Relaxed structures from a DFT study of one Bi atom on free-standing pristine monolayer InSe

They can include metastable forms and reference structures, such as a clean host or a free molecule. Learned potentials proposed many of the starting structures, and made any amorphous part.

A slab (BiIn32Se32, net moment 1 μB), relaxed in r2SCAN+rVV10:
65
Lattice="16.0297 0 0 -8.0149 13.8821 0 0 0 19" pbc="T T F"
Se 2.014 1.146 5.662
Se 6.011 1.157 5.667
Se 9.995 1.157 5.67
Se 14.015 1.163 5.718
Se 3.989 4.641 5.672
Se 8.003 4.634 5.679
Se 12.01 4.647 5.67
Se -0.014 4.65 5.663
Se -2.02 8.107 5.69
Se 1.987 8.107 5.679
Se 5.99 8.107 5.672
Se 10.018 8.097 5.667
Se -4.034 11.583 5.718
Se -0.017 11.577 5.69
Se 3.981 11.568 5.664
Se 8.028 11.564 5.663
In 0.028 2.331 6.906
In 5.994 5.794 6.946
In 6.01 12.692 6.908
In 4.012 2.323 6.955
In 7.998 2.32 6.954
In 11.986 2.334 6.95
In -2.019 5.791 6.955
In 1.992 5.796 6.953
In 10.005 5.795 6.954
In 8.009 9.245 6.955
In -4.028 9.257 6.966
In -0.014 9.262 6.962
In 3.992 9.258 6.954
In -6.04 12.742 6.992
In -2.016 12.741 6.966
In 1.99 12.735 6.956
In 7.976 2.324 9.742
In 0.119 2.378 9.684
In -2.026 5.79 9.744
In 1.992 5.803 9.744
In 5.988 5.797 9.73
In 9.99 5.812 9.742
In -0.02 9.266 9.749
In 3.985 9.255 9.744
In 6.014 12.589 9.685
In 1.986 12.741 9.744
In 3.965 2.307 9.752
In 11.905 2.381 9.751
In -4.033 9.262 9.751
In 8 9.295 9.753
In -2.023 12.743 9.751
In -6.058 12.752 9.794
Se 14.064 1.135 10.826
Se 5.985 1.172 11.026
Se 9.968 1.164 11.042
Se -0.016 4.637 11.026
Se 3.992 4.639 11.007
Se 7.992 4.641 11.01
Se 11.991 4.667 11.042
Se -2.024 8.103 11.021
Se 1.985 8.108 11.028
Se 5.993 8.106 11.007
Se 9.993 8.112 11.026
Se -4.029 11.581 11.023
Se -0.015 11.582 11.021
Se 3.99 11.577 11.026
Se 1.969 1.172 11.1
Se 7.984 11.59 11.101
Bi 14.952 0.627 13.338

A slab (BiIn32Se32, net moment 1 μB), relaxed in r2SCAN+rVV10:
65
Lattice="16.0297 0 0 -8.0149 13.8821 0 0 0 19" pbc="T T F"
Se 6.013 1.152 5.432
Se 10.014 1.152 5.432
Se 4.003 4.633 5.432
Se 8.013 4.628 5.435
Se 12.024 4.633 5.432
Se -2.004 8.099 5.447
Se 2.002 8.099 5.447
Se 6.003 8.098 5.432
Se 10.023 8.098 5.432
Se -0.001 11.568 5.447
Se 2 1.156 5.451
Se 14.027 1.156 5.452
Se -0.001 4.623 5.451
Se -4.013 11.571 5.451
Se 4.01 11.571 5.451
Se 8.013 11.572 5.452
In -0.002 2.312 6.729
In 4.014 2.319 6.707
In 8.013 2.313 6.709
In 12.012 2.319 6.707
In -2.007 5.784 6.72
In 2.004 5.783 6.72
In 6.008 5.785 6.709
In 10.018 5.785 6.709
In 8.014 9.245 6.707
In -4.01 9.254 6.72
In -0.001 9.255 6.723
In 4.008 9.254 6.72
In -6.015 12.727 6.729
In -2.005 12.727 6.72
In 2.002 12.727 6.72
In 6.012 12.727 6.73
In -0.002 2.316 9.517
In 4.01 2.316 9.493
In 8.013 2.313 9.495
In 12.016 2.316 9.493
In -2.007 5.783 9.507
In 2.004 5.783 9.507
In 6.009 5.785 9.495
In 10.018 5.785 9.496
In 8.013 9.25 9.493
In -4.011 9.254 9.507
In -0.002 9.255 9.509
In 4.008 9.255 9.507
In -6.011 12.725 9.517
In -2.006 12.728 9.507
In 2.003 12.728 9.507
In 6.008 12.725 9.517
Se 2.009 1.161 10.794
Se 6.011 1.161 10.776
Se 10.015 1.161 10.776
Se 14.018 1.161 10.794
Se -0.001 4.629 10.788
Se 4.01 4.627 10.776
Se 8.013 4.628 10.769
Se 12.016 4.627 10.776
Se -2.007 8.097 10.782
Se 2.003 8.098 10.782
Se 6.012 8.095 10.776
Se 10.014 8.095 10.776
Se -4.007 11.568 10.788
Se -0.002 11.57 10.782
Se 4.004 11.568 10.788
Se 8.013 11.561 10.794
Bi 0 0.004 13.568

A slab (BiIn32Se32, net moment 1 μB), relaxed in r2SCAN+rVV10:
65
Lattice="16.0297 0 0 -8.0149 13.8821 0 0 0 19" pbc="T T F"
Se 4.008 4.628 5.35
Se 12.019 4.629 5.35
Se 8.013 11.567 5.35
Se 1.999 1.159 5.361
Se 6.011 1.156 5.352
Se 10.016 1.156 5.352
Se 14.028 1.159 5.361
Se -0.002 4.624 5.361
Se 8.013 4.628 5.355
Se -2.005 8.1 5.352
Se 2.002 8.1 5.352
Se 6.01 8.098 5.356
Se 10.017 8.098 5.355
Se -4.008 11.568 5.352
Se -0.002 11.569 5.355
Se 4.004 11.568 5.352
In -0.002 2.314 6.644
In 4.008 2.316 6.627
In 8.013 2.314 6.629
In 12.018 2.316 6.627
In -2.009 5.786 6.628
In 2.006 5.786 6.627
In 6.009 5.784 6.631
In 10.018 5.784 6.631
In -4.008 9.255 6.629
In -0.001 9.255 6.629
In 4.006 9.255 6.629
In 8.014 9.256 6.631
In -6.014 12.722 6.627
In -2.006 12.726 6.629
In 2.002 12.726 6.629
In 6.01 12.722 6.627
In -0.001 2.314 9.433
In 4.009 2.313 9.414
In 8.013 2.314 9.416
In 12.017 2.313 9.414
In -2.006 5.788 9.414
In 2.003 5.788 9.414
In 6.008 5.784 9.418
In 10.019 5.784 9.418
In -4.009 9.255 9.415
In -0.002 9.255 9.416
In 4.006 9.255 9.415
In 8.013 9.257 9.417
In -6.01 12.723 9.414
In -2.005 12.726 9.416
In 2.003 12.726 9.416
In 6.007 12.723 9.414
Se 2.007 1.154 10.703
Se 6.011 1.157 10.692
Se 10.016 1.157 10.692
Se 14.02 1.155 10.702
Se -0.001 4.633 10.702
Se 4.004 4.627 10.692
Se 8.013 4.627 10.692
Se 12.023 4.627 10.692
Se -2.006 8.099 10.692
Se 2.002 8.1 10.692
Se 6.009 8.099 10.691
Se 10.017 8.099 10.691
Se -4.008 11.568 10.692
Se -0.001 11.569 10.691
Se 4.005 11.568 10.692
Se 8.013 11.572 10.692
Bi -0.001 2.314 13.65

A slab (BiIn32Se32, net moment 1 μB), relaxed in r2SCAN+rVV10:
65
Lattice="16.0297 0 0 -8.0149 13.8821 0 0 0 19" pbc="T T F"
Se 6.05 1.145 6.045
Se 4.057 4.681 6.049
Se 8.063 4.677 6.099
Se 1.998 8.123 6.085
Se 6.056 8.149 6.114
Se 2.004 1.188 6.2
Se 10.083 1.17 6.222
Se 0.01 4.603 6.208
Se 12.041 4.6 6.239
Se -2.005 8.094 6.162
Se 10.02 8.13 6.193
Se -4.017 11.582 6.158
Se 0.003 11.572 6.151
Se 4.041 11.617 6.242
Se 14.061 1.186 6.292
Se 7.97 11.641 6.274
In 4.084 2.366 7.315
In 8.007 2.353 7.344
In 2.055 5.809 7.36
In 6.047 5.825 7.368
In 4.014 9.235 7.381
In -3.991 9.274 7.449
In 0.011 9.252 7.421
In -2.001 12.753 7.406
In -1.983 5.798 7.466
In 10.032 5.806 7.456
In 8.016 9.292 7.474
In 1.983 12.723 7.469
In -5.987 12.753 7.47
In 0.045 2.332 7.571
In 12.056 2.313 7.565
In 5.989 12.787 7.602
In 4.195 2.405 10.082
In 7.961 2.363 10.112
In 2.069 5.808 10.135
In 3.975 9.157 10.15
In -1.971 5.785 10.244
In 6.069 5.843 10.159
In 10.043 5.811 10.244
In -0.002 9.228 10.213
In -3.992 9.268 10.233
In -2.02 12.75 10.199
In 1.933 12.688 10.246
In -5.978 12.768 10.246
In 8.01 9.334 10.264
In 0.076 2.284 10.371
In 11.938 2.297 10.37
In 5.845 12.723 10.412
Se 2.329 1.21 11.432
Se 4.078 4.672 11.42
Se 9.822 1.15 11.468
Se 6.058 1.185 11.458
Se 8.024 4.64 11.46
Se 0.102 4.723 11.465
Se -2.004 8.096 11.511
Se 1.998 8.062 11.477
Se 6.013 8.122 11.482
Se 10.017 8.136 11.508
Se 3.858 11.376 11.499
Se -0.068 11.536 11.496
Se -3.996 11.574 11.507
Se 12.047 4.651 11.554
Se 8.005 11.676 11.553
Se 12.965 0.647 12.169
Bi -0.606 1.314 12.955

A slab (BiIn32Se32, net moment 1 μB), relaxed in r2SCAN+rVV10:
65
Lattice="16.0297 0 0 -8.0149 13.8821 0 0 0 19" pbc="T T F"
Se 6.051 1.126 6.005
Se 4.005 4.634 6.02
Se 8.011 4.63 6.002
Se 6.004 8.097 6.02
Se 10.065 8.078 6.005
Se 2.008 1.136 6.062
Se 0.004 4.587 6.117
Se -1.974 8.059 6.07
Se 2.023 8.087 6.087
Se -3.952 11.536 6.051
Se 0.048 11.561 6.07
Se 4.045 11.585 6.118
Se 8.035 11.575 6.062
Se 13.997 1.174 6.217
Se 10.133 1.199 6.304
Se 12.043 4.506 6.305
In 4.048 2.308 7.259
In 7.99 2.345 7.326
In 6.014 5.782 7.299
In 9.979 5.789 7.327
In -3.98 9.221 7.334
In 8.041 9.222 7.259
In -5.956 12.693 7.313
In -1.961 12.718 7.334
In 0.037 2.282 7.407
In -1.965 5.783 7.412
In 2.018 5.766 7.353
In 0.015 9.246 7.351
In 4.03 9.252 7.353
In 2.024 12.692 7.412
In 6.058 12.709 7.407
In 12.118 2.257 7.733
In 4.074 2.33 10.034
In 8.035 9.188 10.035
In 7.909 2.361 10.091
In 1.981 5.751 10.138
In 5.986 5.799 10.092
In 9.926 5.85 10.092
In -3.979 9.213 10.127
In 0.011 9.248 10.139
In 4.025 9.291 10.138
In -5.91 12.666 10.09
In -1.954 12.722 10.127
In 0.005 2.184 10.202
In -1.998 5.789 10.183
In 2.002 12.717 10.183
In 6.126 12.786 10.202
In 11.969 2.342 10.592
Se 2.163 1.107 11.354
Se 9.772 1.136 11.434
Se 5.977 1.152 11.398
Se -0.009 4.559 11.426
Se 4.009 4.606 11.373
Se 7.966 4.655 11.399
Se 11.918 4.848 11.435
Se -1.974 8.102 11.441
Se 2.025 8.086 11.394
Se 6.031 8.107 11.373
Se 10.006 8.129 11.398
Se -3.937 11.527 11.393
Se 0.01 11.539 11.441
Se 8.137 11.455 11.354
Se 4.062 11.611 11.426
Bi 15.027 0.58 12.519
Se 12.833 1.838 12.998

A slab (BiIn32Se32, net moment 1 μB), relaxed in r2SCAN+rVV10:
65
Lattice="16.0297 0 0 -8.0149 13.8821 0 0 0 19" pbc="T T F"
Se 13.783 1.042 6.368
Se 2.219 1.052 6.366
Se -0.012 4.915 6.43
Se 8.005 4.64 6.812
Se 5.999 8.101 6.812
Se 10.002 8.103 6.811
Se -3.997 11.556 6.811
Se -0.015 11.571 6.788
Se 3.966 11.551 6.811
Se 5.986 1.163 6.893
Se 10.014 1.163 6.892
In -0.017 2.379 6.946
Se 3.973 4.615 6.904
Se 12.037 4.612 6.904
Se -2.024 8.095 6.88
Se 1.993 8.09 6.879
Se 8.002 11.624 6.961
In 3.877 2.249 8.083
In 12.124 2.245 8.083
In 8 2.341 8.117
In -1.933 5.749 8.093
In 1.911 5.745 8.093
In 6.014 5.799 8.108
In 9.996 5.801 8.108
In 8 9.24 8.111
In -4.044 9.271 8.111
In -0.014 9.289 8.109
In 4.012 9.266 8.11
In -2.004 12.697 8.107
In 1.975 12.696 8.107
In -5.966 12.842 8.083
In 5.937 12.832 8.083
Bi -0.009 1.366 9.498
In 3.877 2.249 10.92
In 12.12 2.247 10.916
In 8 2.341 10.883
In -1.934 5.749 10.907
In 1.911 5.746 10.908
In 6.014 5.799 10.892
In 9.995 5.8 10.892
In 8 9.24 10.888
In -4.044 9.273 10.888
In -0.014 9.289 10.89
In 4.012 9.267 10.889
In -2.005 12.698 10.895
In 1.974 12.697 10.894
In -5.968 12.842 10.916
In 5.937 12.835 10.912
In -0.018 2.383 12.049
Se 8 11.625 12.037
Se 5.986 1.164 12.109
Se 10.013 1.163 12.111
Se 3.972 4.616 12.097
Se 12.037 4.613 12.096
Se -2.026 8.095 12.119
Se 1.993 8.092 12.121
Se 8.004 4.641 12.188
Se 5.998 8.102 12.188
Se 10.001 8.103 12.188
Se -3.999 11.557 12.19
Se -0.015 11.571 12.213
Se 3.966 11.553 12.188
Se 13.783 1.046 12.626
Se 2.216 1.054 12.634
Se -0.013 4.918 12.571

A slab (BiIn32Se32, net moment 1 μB), relaxed in r2SCAN+rVV10:
65
Lattice="16.0297 0 0 -8.0149 13.8821 0 0 0 19" pbc="T T F"
Bi -0.601 1.289 6.046
Se 12.966 0.634 6.827
Se 12.051 4.636 7.448
Se 8.008 11.662 7.45
Se 9.821 1.133 7.528
Se 6.062 1.17 7.542
Se 8.027 4.625 7.542
Se 0.104 4.702 7.534
Se 2 8.048 7.526
Se -1.998 8.082 7.492
Se 6.02 8.108 7.516
Se 10.022 8.121 7.492
Se 3.86 11.36 7.501
Se -0.067 11.521 7.503
Se -3.993 11.558 7.493
Se 2.336 1.2 7.559
Se 4.083 4.661 7.58
In 0.084 2.259 8.631
In 11.935 2.283 8.628
In 5.846 12.712 8.585
In 8.015 9.319 8.737
In -5.972 12.758 8.749
In -1.964 5.769 8.755
In 6.074 5.83 8.842
In 10.046 5.796 8.756
In 3.981 9.14 8.849
In 0.002 9.217 8.791
In -3.988 9.251 8.768
In -2.018 12.735 8.801
In 1.934 12.672 8.753
In 7.965 2.346 8.888
In 4.2 2.393 8.917
In 2.068 5.791 8.863
In 0.054 2.318 11.431
In 12.061 2.299 11.433
In 5.993 12.774 11.394
In -1.977 5.783 11.533
In 10.034 5.793 11.544
In 8.022 9.276 11.526
In -5.982 12.741 11.526
In 1.986 12.708 11.53
In 2.058 5.794 11.638
In 6.052 5.811 11.633
In 0.016 9.24 11.582
In 4.022 9.219 11.617
In -3.986 9.259 11.553
In -1.998 12.738 11.594
In 8.013 2.337 11.655
In 4.089 2.352 11.683
Se 14.066 1.173 12.705
Se 7.975 11.629 12.72
Se 2.012 1.172 12.801
Se 10.089 1.155 12.777
Se 0.014 4.588 12.794
Se 12.044 4.586 12.758
Se -1.999 8.079 12.839
Se 10.025 8.115 12.81
Se -4.014 11.568 12.841
Se 4.045 11.602 12.754
Se 4.06 4.668 12.949
Se 8.066 4.661 12.902
Se 2.004 8.108 12.914
Se 6.062 8.135 12.889
Se 0.007 11.56 12.852
Se 6.054 1.131 12.954

A slab (BiIn32Se32, net moment 1 μB), relaxed in r2SCAN+rVV10:
65
Lattice="16.0297 0 0 -8.0149 13.8821 0 0 0 19" pbc="T T F"
Se 3.67 11.399 6.482
Se 14.103 1.243 6.882
Se 1.923 8.035 6.939
Se 6.045 8.126 6.946
Se -0.114 11.52 6.916
Se 6.033 1.143 7.008
Se 10.037 1.139 7.008
Se 0.005 4.587 6.991
Se 4.034 4.636 6.974
Se 8.038 4.634 6.967
Se 12.037 4.629 6.968
Se -2.039 8.062 7.009
Se 10.026 8.101 7.032
Se -4.017 11.556 7.005
Se 8.144 11.57 6.964
Se 2.051 1.15 7.116
In 5.782 12.582 7.561
In 3.949 9.282 8.072
In 12.078 2.293 8.236
In 6.038 5.809 8.234
In -0.038 9.244 8.247
In 1.949 12.648 8.166
In 8.035 2.328 8.258
In 4.08 2.353 8.303
In -1.993 5.747 8.274
In 2.006 5.754 8.252
In 10.045 5.766 8.266
In -4.002 9.259 8.307
In 8.019 9.278 8.274
In -2.017 12.705 8.28
In 0.034 2.316 8.35
In -5.935 12.729 8.397
In 4.537 12.978 10.042
Bi 7.239 13.308 10.793
In 3.983 9.317 10.874
In 12.115 2.159 11.029
In 8.05 2.353 11.039
In 2.069 5.836 11.032
In 6.065 5.853 11.021
In -0.042 9.219 11.043
In 1.679 12.61 11.027
In 4.145 2.397 11.083
In -1.979 5.725 11.064
In 10.078 5.745 11.051
In -3.976 9.252 11.099
In 8.06 9.301 11.061
In -2 12.719 11.076
In 0.193 2.501 11.15
In -5.721 12.743 11.198
Se 10.009 1.084 12.249
Se 2.049 8.155 12.247
Se 5.977 8.2 12.231
Se 3.858 11.578 12.17
Se 6.096 1.161 12.346
Se 12.054 4.516 12.304
Se 4.084 4.715 12.333
Se 8.036 4.662 12.323
Se -2.006 8.026 12.343
Se 10.034 8.068 12.322
Se 2.186 1.24 12.392
Se 0.095 4.787 12.418
Se 14.233 1.339 12.491
Se -3.837 11.497 12.501
Se -0.156 11.459 12.455
Se 8.29 11.514 12.518

A slab (BiIn32Se32, net moment 1 μB), relaxed in r2SCAN+rVV10:
65
Lattice="16.0297 0 0 -8.0149 13.8821 0 0 0 19" pbc="T T F"
In 5.567 13.022 6.235
Se 14.009 1.851 6.35
Se 3.54 11.294 6.543
Se 10.039 1.142 6.98
Se 6.013 1.163 7.006
Se 4.014 4.636 7.026
Se 0.047 4.718 6.979
Se 8.012 4.654 7.023
Se 11.975 4.778 6.993
Se -2.023 8.142 7.006
Se -4.005 11.569 7.048
Se -0.06 11.585 7.043
Se 2.02 1.108 7.08
Se 2.019 8.086 7.079
Se 6.057 8.126 7.132
Se 9.973 8.182 7.112
Se 7.982 11.558 7.317
In 12.1 2.38 8.089
In -0.071 2.316 8.164
In 2.049 12.676 8.211
In 4.027 2.33 8.302
In 8.027 2.319 8.259
In -1.973 5.823 8.257
In 2.013 5.78 8.333
In 6.002 5.764 8.333
In 9.989 5.838 8.322
In -0.01 9.26 8.29
In 4.013 9.345 8.276
In -2.024 12.748 8.319
In -3.992 9.274 8.351
In -5.929 12.722 8.434
In 8.011 9.199 8.536
Bi 6.592 13.261 9.001
In 12.114 2.24 10.9
In -0.011 2.342 10.975
In 8.031 2.296 11.044
In -1.963 5.787 11.045
In 2.103 12.665 11.013
In 4.035 2.303 11.089
In 2.021 5.745 11.108
In 6.021 5.743 11.121
In 10.038 5.748 11.095
In -3.973 9.244 11.144
In 0.004 9.234 11.071
In 4.017 9.267 11.086
In -1.992 12.726 11.096
In -6.015 12.667 11.219
In 8.077 9.206 11.315
In 6.106 12.464 11.649
Se 10.1 1.133 12.204
Se 12.072 4.528 12.24
Se 1.972 1.182 12.306
Se 14.05 1.164 12.341
Se 2.019 8.082 12.334
Se 0.06 11.576 12.296
Se 6.047 1.157 12.368
Se 0 4.617 12.36
Se 4.021 4.595 12.402
Se 8.04 4.583 12.372
Se -1.968 8.07 12.385
Se 5.974 8.058 12.409
Se -3.938 11.551 12.437
Se 10.113 8.007 12.462
Se 3.895 11.457 12.575
Se 8.23 11.42 12.765

A slab (BiIn32Se32, net moment 1 μB), relaxed in r2SCAN+rVV10:
65
Lattice="16.0297 0 0 -8.0149 13.8821 0 0 0 19" pbc="T T F"
Se 13.669 1.351 5.979
Se 2.127 1.058 6.64
Se 8.166 11.506 6.633
Se -0.001 4.74 6.706
Se 3.902 11.503 6.695
Se 8.008 4.629 6.81
Se -1.985 8.08 6.838
Se 6.029 8.096 6.848
Se -3.927 11.519 6.764
Se 0.019 11.556 6.835
Se 5.992 1.151 6.881
Se 10.007 1.157 6.901
Se 4.014 4.609 6.854
Se 12.017 4.632 6.906
Se 2.028 8.075 6.894
Se 10.016 8.11 6.877
In -0.207 2.204 7.298
In 6 12.94 7.312
In 12.142 2.239 8.055
In 3.942 2.284 8.113
In 7.992 2.336 8.125
In 2.005 5.736 8.124
In -1.987 5.783 8.124
In 6.025 5.775 8.117
In 9.986 5.789 8.125
In -3.978 9.263 8.113
In 0.002 9.251 8.12
In 4.044 9.271 8.114
In 8.009 9.322 8.104
In -5.938 12.679 8.088
In -1.999 12.692 8.114
In 2.01 12.706 8.114
Bi 15.467 0.33 9.496
In 3.948 2.284 10.914
In 7.996 2.338 10.894
In 2.006 5.742 10.908
In -1.983 5.787 10.908
In 6.025 5.776 10.904
In 9.988 5.791 10.895
In -3.976 9.264 10.903
In 0.005 9.254 10.902
In 4.049 9.274 10.897
In 8.01 9.321 10.904
In -5.936 12.684 10.928
In -1.996 12.693 10.904
In 2.011 12.71 10.896
In 12.145 2.247 10.956
In -0.188 2.216 11.691
In 6.006 12.959 11.687
Se 5.999 1.151 12.14
Se 10.014 1.159 12.114
Se 12.016 4.634 12.118
Se 2.035 8.086 12.129
Se 10.015 8.116 12.139
Se 4.017 4.611 12.172
Se 8.01 4.63 12.21
Se -1.985 8.087 12.186
Se 6.031 8.1 12.167
Se 0.023 11.561 12.183
Se 0.002 4.747 12.329
Se -3.926 11.521 12.25
Se 3.915 11.516 12.305
Se 2.132 1.057 12.382
Se 8.159 11.512 12.368
Se 13.686 1.364 13.021

A slab (BiIn32Se32, net moment 1 μB), relaxed in r2SCAN+rVV10:
65
Lattice="16.0297 0 0 -8.0149 13.8821 0 0 0 19" pbc="T T F"
Se 0.11 5.137 6.374
Se 2.237 1.073 6.529
Se 14.207 1.498 6.656
Se 6.127 1.17 6.753
Se 8.058 4.638 6.829
Se 4.043 4.671 6.789
Se 12.008 4.73 6.759
Se 10.018 8.137 6.828
Se -2.015 8.255 6.795
Se 2.047 8.259 6.759
Se 10.116 1.121 6.915
Se 6.017 8.142 6.95
Se -4.054 11.626 6.864
Se 0.068 11.652 6.914
Se 4.094 11.643 7.045
Se 7.865 11.577 7.034
In 0.366 2.736 7.329
In -1.939 5.872 7.913
In 4.087 2.309 7.985
In 12.114 2.434 8.049
In 2.047 5.932 7.995
In 8.079 2.321 8.102
In 6.048 5.778 8.11
In 10.039 5.834 8.11
In -4.03 9.315 8.125
In 0.026 9.308 8.105
In -6.095 12.809 8.1
In -2.01 12.779 8.09
In 8.072 9.224 8.217
In 3.973 9.267 8.208
In 2.059 12.743 8.291
In 5.97 11.955 8.847
Bi 14.557 0.874 9.498
In 0.678 2.77 10.132
In -1.98 5.748 10.707
In 4.071 2.298 10.782
In 1.989 5.831 10.791
In 11.961 2.193 10.939
In 7.99 2.289 10.886
In 10.053 5.745 10.894
In 6.047 5.775 10.888
In -0.024 9.224 10.892
In -4.046 9.251 10.906
In -2.057 12.734 10.871
In -6.117 12.775 10.892
In 3.909 9.164 11.003
In 8.072 9.208 11.013
In 1.971 12.643 11.086
In 5.836 12.204 11.649
Se -0.01 4.533 11.948
Se 1.926 1.302 11.956
Se 3.984 4.62 12.048
Se 12.111 4.577 12.077
Se -2.033 8.017 12.085
Se -4.073 11.6 12.13
Se 9.928 1.135 12.241
Se 5.986 1.156 12.168
Se 8.038 4.602 12.168
Se 1.896 8 12.24
Se 10.077 8.009 12.244
Se 6.002 8.067 12.207
Se -0.132 11.519 12.201
Se 13.829 0.843 12.315
Se 8.213 11.43 12.465
Se 3.631 11.237 12.626

A slab (BiIn32Se32, net moment 1 μB), relaxed in r2SCAN+rVV10:
65
Lattice="16.0297 0 0 -8.0149 13.8821 0 0 0 19" pbc="T T F"
Se 14.003 1.554 6.295
Se 3.795 11.464 6.644
Se 0.016 4.777 6.74
Se 11.984 4.814 6.748
Se 9.981 1.146 6.79
Se 5.986 1.172 6.83
Se 7.994 4.666 6.848
Se 1.992 1.129 6.938
Se 3.998 4.658 6.865
Se -2.03 8.187 6.875
Se 2.012 8.151 6.898
Se -4.037 11.59 6.887
Se -0.034 11.6 6.9
Se 6.013 8.151 7.031
Se 9.944 8.212 6.951
Se 7.983 11.596 6.995
In 5.717 13.025 7.311
In 12.03 2.434 7.858
In -0.066 2.427 7.97
In 4.011 2.342 8.139
In 7.995 2.333 8.09
In -1.996 5.848 8.082
In 1.992 5.822 8.133
In 9.985 5.855 8.12
In 1.993 12.741 8.134
In 5.998 5.772 8.184
In -4.031 9.301 8.198
In -0.009 9.282 8.168
In 3.983 9.305 8.249
In -2.045 12.761 8.151
In -5.985 12.721 8.284
In 7.97 9.315 8.366
Bi 6.978 13.544 9.756
In 12.032 2.357 10.645
In 0.037 2.59 10.801
In 4.016 2.285 10.919
In 8.02 2.28 10.875
In 10.055 5.72 10.897
In -1.982 5.827 10.881
In 2.014 5.79 10.926
In -2.005 12.722 10.933
In 2.115 12.683 10.933
In 6.016 5.693 10.964
In -3.99 9.267 10.991
In 0.019 9.261 10.952
In 3.972 9.194 11.053
In -6.049 12.611 11.1
In 8.143 9.093 11.157
In 6.068 11.405 11.273
Se 14.046 1.18 11.829
Se 10.115 1.187 12.049
Se 1.918 1.202 12.094
Se 12.08 4.555 12.096
Se 6.031 1.156 12.201
Se 3.981 4.582 12.217
Se 8.058 4.564 12.192
Se -1.979 8.101 12.219
Se 0.036 11.602 12.167
Se 0 4.749 12.263
Se 10.172 7.924 12.314
Se 1.959 8.039 12.271
Se 6.002 7.961 12.296
Se -3.926 11.56 12.304
Se 3.776 11.433 12.555
Se 8.339 11.256 12.705

A slab (BiIn32Se32, net moment 1 μB), relaxed in r2SCAN+rVV10:
65
Lattice="16.0297 0 0 -8.0149 13.8821 0 0 0 19" pbc="T T F"
Se 8.345 11.256 6.292
Se 3.78 11.433 6.442
Se 0.001 4.745 6.737
Se 10.171 7.925 6.688
Se 1.962 8.038 6.732
Se 6.005 7.954 6.703
Se -3.922 11.557 6.698
Se 6.032 1.153 6.802
Se 3.983 4.578 6.784
Se 8.059 4.56 6.809
Se -1.976 8.099 6.781
Se 0.04 11.601 6.836
Se 1.921 1.2 6.903
Se 12.082 4.556 6.902
Se 10.116 1.185 6.953
Se 14.045 1.176 7.171
In 6.073 11.402 7.722
In 8.139 9.094 7.846
In 3.979 9.194 7.945
In -6.046 12.611 7.899
In 6.018 5.689 8.038
In -3.989 9.263 8.011
In 0.021 9.259 8.05
In 4.017 2.282 8.083
In 8.021 2.278 8.128
In 10.056 5.719 8.103
In -1.98 5.826 8.119
In 2.016 5.787 8.074
In -2.003 12.719 8.07
In 2.122 12.681 8.069
In 0.039 2.585 8.198
In 12.031 2.359 8.354
Bi 6.972 13.539 9.245
In 7.973 9.312 10.639
In -5.985 12.721 10.716
In 5.998 5.771 10.819
In -4.029 9.3 10.804
In -0.01 9.281 10.834
In 3.984 9.306 10.752
In 4.01 2.341 10.864
In 7.995 2.33 10.913
In -1.998 5.846 10.919
In 1.993 5.82 10.866
In 9.987 5.852 10.879
In 1.994 12.74 10.868
In -2.045 12.759 10.852
In -0.067 2.426 11.029
In 12.03 2.433 11.142
In 5.716 13.025 11.691
Se 6.012 8.15 11.972
Se 7.983 11.596 12.008
Se 1.991 1.128 12.064
Se 3.998 4.656 12.137
Se 2.013 8.149 12.1
Se -2.029 8.185 12.127
Se 9.946 8.209 12.051
Se -4.039 11.589 12.114
Se -0.033 11.599 12.102
Se 9.983 1.145 12.212
Se 5.985 1.171 12.172
Se 7.994 4.665 12.153
Se 0.015 4.776 12.259
Se 11.984 4.812 12.255
Se 3.795 11.463 12.36
Se 14.002 1.554 12.708

A slab (BiIn32Se32, net moment 1 μB), relaxed in r2SCAN+rVV10:
65
Lattice="16.0297 0 0 -8.0149 13.8821 0 0 0 19" pbc="T T F"
Bi 7.195 12.714 6.048
Se 9.006 10.916 6.823
Se 1.935 1.107 7.448
Se 5.996 8.124 7.448
Se 6.005 1.161 7.516
Se 0.008 4.646 7.493
Se 3.993 4.623 7.492
Se 8.016 4.644 7.538
Se 11.994 4.665 7.54
Se 10.146 7.941 7.53
Se -1.922 8.067 7.502
Se 2.021 8.112 7.491
Se -3.747 11.548 7.5
Se 0.049 11.593 7.524
Se 3.888 11.624 7.534
Se 9.959 1.209 7.579
Se 13.833 1.419 7.559
In 8.095 9.202 8.624
In -5.91 12.593 8.584
In 6.016 12.818 8.634
In 3.96 2.285 8.736
In -0.04 2.331 8.75
In 7.95 2.35 8.839
In -1.999 5.77 8.8
In 2.002 5.803 8.767
In 5.994 5.808 8.755
In -3.919 9.224 8.753
In 0.04 9.279 8.79
In 4.006 9.299 8.755
In -1.887 12.762 8.85
In 11.868 2.441 8.914
In 10.022 5.724 8.886
In 1.965 12.782 8.864
In 8.015 9.301 11.429
In -6.038 12.69 11.393
In 5.984 12.771 11.434
In -0.021 2.333 11.526
In 3.993 2.313 11.525
In 6.003 5.799 11.543
In -3.977 9.252 11.53
In 4.001 9.281 11.533
In 7.977 2.341 11.63
In -2.012 5.787 11.593
In 1.995 5.804 11.552
In 0.012 9.28 11.581
In -1.974 12.757 11.618
In 1.971 12.771 11.639
In 11.956 2.368 11.681
In 10.005 5.772 11.654
Se 1.979 1.096 12.721
Se 7.989 11.599 12.705
Se 14.015 1.159 12.801
Se 0.009 4.624 12.84
Se 3.997 4.628 12.808
Se 2.024 8.113 12.84
Se 6.044 8.144 12.756
Se 9.991 8.162 12.774
Se -4.051 11.588 12.755
Se 4.036 11.602 12.796
Se 5.961 1.186 12.887
Se 9.964 1.188 12.947
Se 7.965 4.659 12.901
Se -1.993 8.112 12.851
Se -0.004 11.566 12.915
Se 12.029 4.68 12.952
